Relaxed structures: P42/nmc HgI2(001) on I-42m Cu2CdSnTe4(001)

2 cells of HgI2(001) on 1 of Cu2CdSnTe4(001), with [1-10] along [100]; the film is strained by −0.2% and −0.2% in the plane and +0.4% along its normal. The learned potential PET-MAD placed the film on the substrate, for up to three pairs of terminations. DFT then relaxed up to 6 Å on each side of the interface, with the rest of the substrate held and the rest of the film rigid, and the same atoms of each slab alone.

The interface (4 Cd, 8 Cu, 8 Hg, 16 I, 4 Sn and 16 Te atoms), relaxed in r2SCAN+rVV10:
56
Lattice="6.2137 0 0 0 6.2137 0 0 0 60.48" pbc="T T F"
Cu 3.115 0.028 6.784
Te 4.884 1.679 6.777
Te 1.371 4.562 6.777
Cd 3.104 3.095 8.485
Sn 6.209 6.207 8.557
Te 1.55 1.54 10.294
Te 4.655 4.668 10.293
Cu 3.107 0 11.621
Cu 0 3.107 11.621
Te 4.648 1.566 12.954
Te 1.566 4.648 12.954
Cd 0 0 14.708
Sn 3.107 3.107 14.708
Te 1.566 1.566 16.462
Te 4.648 4.648 16.462
Cu 3.107 0 17.796
Cu 0 3.107 17.796
Te 4.673 1.541 19.13
Te 1.541 4.673 19.13
Sn 0 0 20.883
Cd 3.107 3.107 20.883
Te 1.541 1.541 22.637
Te 4.673 4.673 22.637
Cu 3.107 0 23.971
Cu 0 3.107 23.971
Te 4.655 1.564 25.295
Te 1.559 4.646 25.295
Sn 3.103 3.101 27.034
Cd 6.209 6.207 27.068
Te 1.698 1.454 28.783
Te 4.512 4.742 28.784
Cu 6.203 3.089 29.56
I 4.729 1.565 31.425
I 1.488 4.639 31.422
Hg 3.094 3.091 33.178
Hg 6.204 6.197 33.276
I 1.579 1.545 34.993
I 4.631 4.628 34.992
I 4.66 1.534 37.684
I 1.553 4.641 37.684
Hg 0.001 3.087 39.462
Hg 3.108 6.194 39.462
I 1.555 1.533 41.235
I 4.662 4.64 41.235
I 4.676 1.545 44
I 1.569 4.652 44
Hg 3.105 3.08 45.771
Hg 6.212 6.187 45.771
I 1.553 1.533 47.548
I 4.66 4.639 47.548
I 4.67 1.531 50.19
I 1.563 4.638 50.19
Hg 0.006 3.09 51.965
Hg 3.112 6.197 51.965
I 1.56 1.533 53.74
I 4.667 4.64 53.74

The strained slab of P42/nmc HgI2(001) alone (8 Hg and 16 I atoms), relaxed in r2SCAN+rVV10:
24
Lattice="6.2137 0 0 0 6.2137 0 0 0 35.84" pbc="T T F"
I 4.619 1.483 6.786
I 1.52 4.585 6.785
Hg 0.025 6.195 8.55
Hg 3.133 3.088 8.568
I 1.557 1.52 10.326
I 4.672 4.633 10.333
I 4.66 1.531 12.999
I 1.553 4.638 12.999
Hg 0.002 3.085 14.777
Hg 3.108 6.191 14.777
I 1.555 1.53 16.55
I 4.662 4.637 16.55
I 4.676 1.542 19.315
I 1.569 4.649 19.315
Hg 3.105 3.077 21.086
Hg 6.212 6.184 21.086
I 1.554 1.53 22.863
I 4.661 4.637 22.863
I 4.67 1.528 25.506
I 1.564 4.635 25.506
Hg 0.006 3.087 27.281
Hg 3.113 6.194 27.281
I 1.56 1.53 29.055
I 4.667 4.637 29.055
